Relaxed structures from a DFT study of interstitial O at the P core of the Lomer edge dislocation in GaP (F-43m)

They can include metastable forms and reference structures, such as a clean host or a free molecule. Learned potentials proposed many of the starting structures, and made any amorphous part.

The defect in the perfect supercell (Ga288OP288), relaxed in r2SCAN:
577
Lattice="20.0321 -18.8864 0 20.0321 18.8864 0 0 0 15.4207" pbc="T T T"
Ga 22.257 -15.739 -0.001
P 22.259 -13.378 -0.001
Ga 17.807 -12.589 -0.001
Ga 24.485 -12.593 0
P 17.809 -10.229 -0.001
P 24.486 -10.232 0
Ga 13.356 -9.438 -0.002
Ga 20.035 -9.443 0
Ga 26.713 -9.447 0.001
P 13.357 -7.079 -0.002
P 20.038 -7.083 -0.001
P 26.713 -7.086 0.002
Ga 15.585 -6.297 -0.001
Ga 22.264 -6.297 0
Ga 28.939 -6.299 0.008
P 8.902 -3.932 -0.002
P 22.266 -3.936 -0.001
P 28.94 -3.937 0
P 35.609 -3.931 0
Ga 4.448 -3.146 -0.001
Ga 11.129 -3.15 -0.001
Ga 24.493 -3.149 -0.001
Ga 31.164 -3.147 0.002
P 4.449 -0.786 -0.001
P 11.13 -0.791 -0.001
Ga 6.676 -0.002 -0.001
Ga 13.358 -0.009 0
P 13.358 2.349 0.001
P 6.677 2.358 -0.001
Ga 8.904 3.142 -0.001
Ga 15.585 3.134 0.001
Ga 28.929 3.168 0.001
P 8.905 5.503 0
P 15.587 5.493 0.005
P 28.931 5.526 -0.001
Ga 11.131 6.286 0.001
Ga 17.808 6.292 -0.001
Ga 31.159 6.307 -0.001
P 11.131 8.647 0.003
P 17.806 8.654 0
Ga 13.355 9.439 0
Ga 20.031 9.443 -0.001
P 13.353 11.804 0.004
P 20.029 11.804 0
Ga 15.578 12.594 0.001
Ga 22.254 12.592 -0.001
P 22.254 14.953 -0.001
Ga 17.803 15.741 0
Ga 18.919 -15.737 1.926
P 18.92 -13.376 1.926
P 25.598 -13.38 1.927
Ga 14.468 -12.585 1.925
Ga 21.146 -12.591 1.926
P 14.469 -10.226 1.925
P 21.149 -10.23 1.927
P 27.825 -10.234 1.929
Ga 10.014 -9.433 1.924
Ga 16.696 -9.442 1.926
Ga 23.375 -9.444 1.928
P 10.016 -7.075 1.925
P 16.698 -7.082 1.926
P 23.377 -7.083 1.929
P 30.053 -7.086 1.935
Ga 12.243 -6.294 1.925
Ga 18.925 -6.298 1.927
Ga 25.603 -6.297 1.931
Ga 32.278 -6.295 1.939
P 5.561 -3.931 1.926
P 12.244 -3.935 1.926
P 18.927 -3.938 1.926
P 25.604 -3.936 1.928
P 32.274 -3.931 1.935
Ga 14.472 -3.154 1.926
Ga 21.153 -3.15 1.927
Ga 7.788 -3.147 1.926
Ga 27.83 -3.147 1.93
Ga 34.498 -3.144 1.931
P 1.11 -0.786 1.926
P 7.789 -0.788 1.926
P 14.472 -0.796 1.925
P 21.149 -0.79 1.925
P 27.825 -0.785 1.924
P 34.497 -0.782 1.926
Ga 3.336 0 1.926
Ga 10.016 -0.004 1.926
Ga 16.7 -0.014 1.924
Ga 23.373 0 1.923
Ga 30.049 0.007 1.919
Ga 36.723 0.004 1.926
P 16.702 2.343 1.922
P 3.338 2.361 1.926
P 10.017 2.356 1.927
P 23.37 2.361 1.924
P 30.045 2.371 1.921
P 36.724 2.365 1.925
Ga 5.564 3.146 1.926
Ga 12.244 3.139 1.927
Ga 18.924 3.142 1.924
Ga 25.594 3.152 1.921
Ga 32.271 3.157 1.923
P 12.244 5.5 1.927
P 18.923 5.503 1.924
P 25.594 5.514 1.923
P 32.273 5.517 1.924
Ga 7.792 6.291 1.927
Ga 14.469 6.289 1.926
Ga 21.147 6.295 1.924
Ga 27.813 6.319 1.918
P 14.467 8.653 1.927
P 21.146 8.656 1.925
P 27.817 8.675 1.922
Ga 10.019 9.439 1.931
Ga 16.692 9.443 1.927
Ga 23.37 9.446 1.925
P 16.689 11.805 1.93
P 23.368 11.806 1.926
Ga 18.915 12.592 1.928
Ga 25.593 12.596 1.926
P 18.914 14.953 1.928
Ga 21.14 15.74 1.927
P 31.158 -0.776 3.848
Ga 26.707 0.004 3.849
P 26.708 2.368 3.848
Ga 15.588 3.124 3.845
Ga 28.921 3.189 3.828
P 15.592 5.479 3.837
P 28.927 5.541 3.841
Ga 31.159 6.312 3.848
Ga 20.029 -18.885 3.853
P 20.031 -16.524 3.853
Ga 22.257 -15.739 3.853
P 15.581 -13.371 3.853
P 22.259 -13.378 3.854
Ga 17.808 -12.588 3.853
Ga 24.485 -12.592 3.854
P 11.129 -10.217 3.851
P 17.81 -10.227 3.853
P 24.488 -10.231 3.855
Ga 13.356 -9.436 3.852
Ga 20.036 -9.443 3.854
Ga 26.714 -9.445 3.857
P 13.358 -7.078 3.853
P 20.04 -7.083 3.855
P 26.717 -7.084 3.86
Ga 8.901 -6.292 3.853
Ga 15.585 -6.295 3.853
Ga 22.266 -6.296 3.857
Ga 28.943 -6.296 3.865
P 8.902 -3.933 3.853
P 15.586 -3.937 3.854
P 22.266 -3.935 3.855
P 28.942 -3.934 3.861
P 35.607 -3.931 3.862
Ga 11.129 -3.151 3.853
Ga 17.813 -3.153 3.854
Ga 4.447 -3.147 3.854
Ga 24.493 -3.147 3.857
Ga 31.169 -3.147 3.871
P 4.449 -0.787 3.854
P 11.13 -0.793 3.853
P 17.812 -0.794 3.854
P 24.484 -0.786 3.851
P 37.835 -0.784 3.854
Ga 6.675 -0.002 3.854
Ga 13.357 -0.011 3.852
Ga 20.037 -0.004 3.853
Ga 33.384 0.01 3.853
P 13.359 2.347 3.851
P 6.677 2.358 3.854
P 20.035 2.357 3.853
P 33.386 2.371 3.851
Ga 8.903 3.142 3.854
Ga 22.26 3.147 3.852
Ga 35.613 3.154 3.853
P 8.905 5.503 3.855
P 22.259 5.508 3.852
Ga 11.132 6.286 3.855
Ga 17.81 6.288 3.851
Ga 24.483 6.299 3.851
P 11.132 8.648 3.857
P 17.809 8.651 3.85
P 24.482 8.66 3.852
Ga 13.354 9.443 3.855
Ga 20.033 9.442 3.852
Ga 26.705 9.453 3.852
P 13.348 11.811 3.877
P 20.029 11.803 3.854
P 26.706 11.811 3.853
Ga 15.575 12.592 3.86
Ga 22.254 12.592 3.853
P 22.253 14.952 3.855
Ga 17.8 15.74 3.857
Ga 30.016 0.092 5.721
P 14.491 8.589 5.741
Ga 18.92 -15.735 5.78
P 18.921 -13.374 5.78
P 25.596 -13.382 5.781
Ga 14.471 -12.577 5.778
Ga 21.147 -12.589 5.781
P 14.471 -10.219 5.779
P 21.149 -10.229 5.781
P 27.825 -10.237 5.784
Ga 10.015 -9.435 5.779
Ga 16.698 -9.438 5.78
Ga 23.374 -9.443 5.782
P 10.016 -7.076 5.78
P 16.699 -7.079 5.781
P 23.381 -7.082 5.785
P 30.055 -7.093 5.792
Ga 12.243 -6.294 5.78
Ga 18.926 -6.295 5.782
Ga 25.61 -6.295 5.79
Ga 32.271 -6.296 5.829
P 5.56 -3.934 5.781
P 12.244 -3.935 5.781
P 18.927 -3.936 5.782
P 25.608 -3.932 5.785
P 32.266 -3.916 5.82
Ga 7.787 -3.15 5.781
Ga 14.471 -3.152 5.781
Ga 21.153 -3.149 5.782
Ga 27.836 -3.147 5.795
Ga 34.491 -3.141 5.791
P 1.109 -0.788 5.781
P 7.788 -0.791 5.78
P 14.471 -0.793 5.781
P 21.15 -0.788 5.781
P 27.822 -0.777 5.775
P 34.497 -0.776 5.782
Ga 3.335 -0.002 5.781
Ga 10.015 -0.01 5.78
Ga 16.698 -0.009 5.781
Ga 23.375 0.001 5.781
Ga 36.724 0.007 5.782
P 10.015 2.348 5.779
P 16.698 2.35 5.779
P 3.337 2.359 5.781
P 23.373 2.362 5.78
P 30.032 2.433 5.752
P 36.726 2.368 5.78
Ga 5.563 3.143 5.781
Ga 12.243 3.127 5.778
Ga 18.922 3.142 5.78
Ga 25.597 3.153 5.777
Ga 32.273 3.176 5.771
P 12.245 5.482 5.775
P 18.921 5.503 5.78
P 25.596 5.514 5.779
P 32.275 5.532 5.776
Ga 14.48 6.242 5.761
Ga 7.79 6.287 5.783
Ga 21.145 6.294 5.78
Ga 27.818 6.311 5.776
P 21.144 8.655 5.78
P 27.819 8.669 5.779
Ga 10.021 9.428 5.789
Ga 16.696 9.433 5.778
Ga 23.369 9.444 5.78
P 16.69 11.798 5.785
P 23.368 11.805 5.781
Ga 18.915 12.588 5.781
Ga 25.593 12.594 5.781
P 18.912 14.95 5.784
Ga 21.138 15.738 5.783
Ga 31.119 -2.907 7.636
P 20.03 -16.526 7.708
Ga 22.256 -15.74 7.708
P 15.587 -13.356 7.707
P 22.258 -13.378 7.708
Ga 17.814 -12.579 7.708
Ga 24.484 -12.593 7.708
P 11.129 -10.218 7.707
P 17.813 -10.221 7.708
P 24.486 -10.23 7.708
Ga 13.357 -9.436 7.708
Ga 20.039 -9.439 7.709
Ga 26.713 -9.443 7.709
P 13.357 -7.077 7.708
P 20.041 -7.08 7.71
P 26.735 -7.075 7.715
Ga 8.902 -6.293 7.708
Ga 15.585 -6.295 7.709
Ga 22.267 -6.294 7.711
Ga 28.98 -6.296 7.73
P 8.902 -3.934 7.708
P 15.585 -3.936 7.709
P 22.267 -3.933 7.71
P 28.974 -3.916 7.721
P 35.591 -3.946 7.722
Ga 11.129 -3.151 7.709
Ga 17.812 -3.151 7.709
Ga 4.446 -3.15 7.709
Ga 24.494 -3.146 7.712
P 4.446 -0.791 7.709
P 11.129 -0.793 7.708
P 17.811 -0.792 7.709
P 24.49 -0.784 7.708
P 37.832 -0.789 7.709
P 31.129 -0.598 7.651
Ga 6.673 -0.009 7.708
Ga 13.357 -0.01 7.708
Ga 20.037 -0.003 7.709
Ga 26.714 0.009 7.705
Ga 33.395 0.058 7.695
P 6.672 2.349 7.708
P 13.357 2.348 7.708
P 20.035 2.358 7.708
P 26.71 2.37 7.706
P 33.394 2.408 7.702
Ga 8.899 3.127 7.707
Ga 15.584 3.131 7.708
Ga 22.26 3.148 7.708
Ga 28.928 3.176 7.702
Ga 35.622 3.175 7.705
P 8.896 5.483 7.708
P 15.584 5.488 7.706
P 22.258 5.508 7.708
P 28.932 5.532 7.705
Ga 11.126 6.255 7.704
Ga 17.807 6.286 7.707
Ga 24.483 6.299 7.707
Ga 31.16 6.311 7.706
P 11.128 8.606 7.707
P 17.806 8.647 7.708
P 24.482 8.659 7.708
Ga 13.383 9.316 7.664
Ga 20.03 9.44 7.708
Ga 26.706 9.451 7.707
P 13.401 11.642 7.659
P 20.029 11.801 7.709
P 26.706 11.809 7.708
Ga 15.573 12.566 7.722
Ga 22.254 12.59 7.708
P 22.252 14.95 7.709
Ga 17.789 15.729 7.712
Ga 20.027 18.884 7.708
O 32.021 -5.034 9.159
Ga 18.93 -15.722 9.636
P 18.926 -13.365 9.636
P 25.577 -13.405 9.637
Ga 14.471 -12.577 9.636
Ga 21.151 -12.585 9.636
P 27.778 -10.295 9.637
P 14.471 -10.219 9.636
P 21.152 -10.225 9.637
Ga 10.015 -9.435 9.636
Ga 16.698 -9.438 9.636
Ga 23.377 -9.441 9.637
P 10.016 -7.077 9.636
P 16.699 -7.079 9.637
P 23.382 -7.08 9.638
Ga 32.268 -6.779 9.624
Ga 12.243 -6.294 9.636
Ga 18.926 -6.295 9.637
Ga 25.61 -6.294 9.637
P 5.56 -3.934 9.636
P 12.243 -3.935 9.636
P 18.926 -3.935 9.637
P 25.611 -3.932 9.638
P 32.243 -3.533 9.581
Ga 7.787 -3.15 9.636
Ga 14.471 -3.152 9.637
Ga 21.152 -3.148 9.637
Ga 27.838 -3.141 9.636
Ga 34.535 -3.054 9.642
P 1.105 -0.791 9.636
P 7.787 -0.792 9.636
P 14.471 -0.793 9.637
P 21.151 -0.788 9.636
P 27.827 -0.776 9.635
P 34.516 -0.707 9.633
Ga 3.331 -0.008 9.636
Ga 10.015 -0.01 9.637
Ga 16.698 -0.009 9.637
Ga 23.376 0.001 9.636
Ga 36.744 0.04 9.634
Ga 30.035 0.057 9.635
P 10.014 2.349 9.637
P 16.698 2.35 9.637
P 3.329 2.35 9.636
P 23.373 2.362 9.635
P 30.041 2.408 9.637
P 36.737 2.393 9.634
Ga 5.553 3.127 9.636
Ga 12.242 3.129 9.637
Ga 18.922 3.142 9.636
Ga 25.598 3.153 9.635
Ga 32.275 3.173 9.635
P 12.242 5.486 9.637
P 18.92 5.503 9.636
P 25.596 5.514 9.635
P 32.275 5.53 9.635
Ga 7.768 6.245 9.637
Ga 14.473 6.262 9.64
Ga 21.145 6.294 9.636
Ga 27.819 6.31 9.635
P 14.473 8.617 9.639
P 21.143 8.655 9.636
P 27.82 8.668 9.636
Ga 9.965 9.32 9.639
Ga 16.692 9.425 9.637
Ga 23.369 9.444 9.636
P 16.698 11.789 9.64
P 23.367 11.805 9.636
Ga 18.919 12.587 9.638
Ga 25.593 12.593 9.636
P 18.911 14.948 9.637
Ga 21.137 15.735 9.636
P 29.983 -7.24 9.654
P 20.031 -16.524 11.564
Ga 22.256 -15.74 11.565
P 15.584 -13.363 11.564
P 22.257 -13.379 11.565
Ga 17.811 -12.583 11.564
Ga 24.482 -12.597 11.566
P 11.129 -10.218 11.564
P 17.811 -10.224 11.564
P 24.482 -10.235 11.567
Ga 26.708 -9.453 11.567
Ga 13.357 -9.436 11.564
Ga 20.038 -9.441 11.564
P 13.357 -7.078 11.564
P 20.04 -7.081 11.564
P 26.716 -7.088 11.566
Ga 8.902 -6.293 11.564
Ga 15.585 -6.295 11.564
Ga 22.267 -6.295 11.565
Ga 28.951 -6.32 11.569
P 8.902 -3.934 11.564
P 15.585 -3.936 11.564
P 22.267 -3.934 11.564
P 28.956 -3.946 11.556
P 35.605 -3.93 11.559
Ga 11.129 -3.151 11.564
Ga 17.812 -3.152 11.565
Ga 4.446 -3.149 11.564
Ga 24.494 -3.147 11.564
Ga 31.148 -3.061 11.598
P 4.447 -0.789 11.564
P 11.129 -0.793 11.565
P 17.811 -0.792 11.564
P 24.489 -0.785 11.563
P 37.834 -0.783 11.562
P 31.152 -0.712 11.573
Ga -0.003 0.001 11.564
Ga 6.674 -0.007 11.565
Ga 13.357 -0.01 11.565
Ga 20.037 -0.003 11.564
Ga 26.714 0.006 11.564
Ga 33.391 0.039 11.57
P 13.357 2.348 11.566
P 6.673 2.352 11.565
P 20.035 2.358 11.564
P 26.711 2.368 11.563
P 33.388 2.393 11.566
Ga 8.901 3.132 11.566
Ga 15.584 3.13 11.566
Ga 22.26 3.147 11.563
Ga 28.929 3.175 11.568
Ga 35.618 3.166 11.564
P 8.9 5.489 11.566
P 15.586 5.488 11.569
P 22.258 5.508 11.563
P 28.932 5.531 11.565
Ga 11.131 6.263 11.571
Ga 17.807 6.287 11.565
Ga 24.483 6.299 11.563
Ga 31.16 6.31 11.564
P 11.128 8.618 11.572
P 17.806 8.648 11.566
P 24.482 8.659 11.563
Ga 13.367 9.383 11.585
Ga 20.031 9.441 11.564
Ga 26.706 9.451 11.563
P 13.379 11.744 11.611
P 20.03 11.802 11.566
P 26.706 11.81 11.564
Ga 15.587 12.59 11.556
Ga 22.255 12.591 11.565
P 22.252 14.951 11.564
Ga 17.801 15.739 11.565
Ga 18.919 -15.736 13.492
P 18.92 -13.375 13.492
P 25.596 -13.383 13.493
Ga 14.469 -12.581 13.492
Ga 21.146 -12.591 13.493
P 14.47 -10.222 13.492
P 21.147 -10.231 13.493
P 27.823 -10.239 13.494
Ga 10.015 -9.435 13.492
Ga 16.697 -9.44 13.492
Ga 23.372 -9.445 13.494
P 10.016 -7.077 13.492
P 16.699 -7.081 13.492
P 23.376 -7.084 13.493
P 30.048 -7.098 13.503
Ga 12.243 -6.294 13.492
Ga 18.926 -6.297 13.492
Ga 25.602 -6.299 13.493
Ga 32.262 -6.297 13.5
P 5.56 -3.932 13.491
P 12.243 -3.935 13.492
P 18.927 -3.938 13.491
P 25.606 -3.937 13.491
P 32.271 -3.93 13.488
Ga 14.471 -3.152 13.492
Ga 27.835 -3.156 13.484
Ga 7.787 -3.149 13.492
Ga 21.153 -3.15 13.492
Ga 34.497 -3.143 13.491
P 1.11 -0.786 13.492
P 7.788 -0.79 13.492
P 14.471 -0.793 13.492
P 21.15 -0.789 13.491
P 27.828 -0.788 13.488
P 34.497 -0.78 13.489
Ga 3.336 -0.001 13.492
Ga 10.015 -0.008 13.493
Ga 16.698 -0.009 13.492
Ga 23.375 0 13.49
Ga 30.039 0.039 13.502
Ga 36.724 0.005 13.49
P 3.337 2.359 13.492
P 10.016 2.351 13.494
P 16.698 2.35 13.493
P 23.373 2.361 13.49
P 30.042 2.393 13.497
P 36.725 2.366 13.491
Ga 5.563 3.143 13.492
Ga 12.244 3.131 13.495
Ga 18.922 3.143 13.492
Ga 25.597 3.152 13.491
Ga 32.272 3.167 13.495
P 12.245 5.488 13.499
P 18.921 5.503 13.492
P 25.596 5.513 13.491
P 32.273 5.525 13.492
Ga 7.79 6.286 13.492
Ga 14.473 6.267 13.5
Ga 21.145 6.295 13.491
Ga 27.818 6.31 13.492
P 14.477 8.624 13.509
P 21.143 8.655 13.492
P 27.82 8.668 13.491
Ga 10.018 9.425 13.494
Ga 16.694 9.44 13.492
Ga 23.368 9.445 13.491
P 16.69 11.805 13.492
P 23.368 11.806 13.492
Ga 18.916 12.591 13.493
Ga 25.592 12.596 13.491
P 18.916 14.953 13.493
Ga 21.142 15.739 13.492
Ga 20.029 -18.885 15.419
P 20.031 -16.524 15.419
P 15.581 -13.373 15.419
P 11.128 -10.22 15.419
Ga 8.901 -6.291 15.419
P 15.586 -3.938 15.419
Ga 17.813 -3.155 15.419
P 17.813 -0.796 15.417
P 24.487 -0.788 15.418
P 31.16 -0.781 15.412
P 37.835 -0.784 15.419
Ga 20.036 -0.004 15.418
Ga 26.713 -0.001 15.416
Ga 33.385 0.007 15.418
P 20.035 2.356 15.418
P 26.71 2.363 15.417
P 33.385 2.369 15.418
Ga 22.259 3.147 15.417
Ga 35.612 3.153 15.419
P 22.258 5.508 15.417
Ga 24.482 6.3 15.417
P 24.482 8.66 15.418
Ga 26.704 9.456 15.416
P 26.706 11.813 15.418
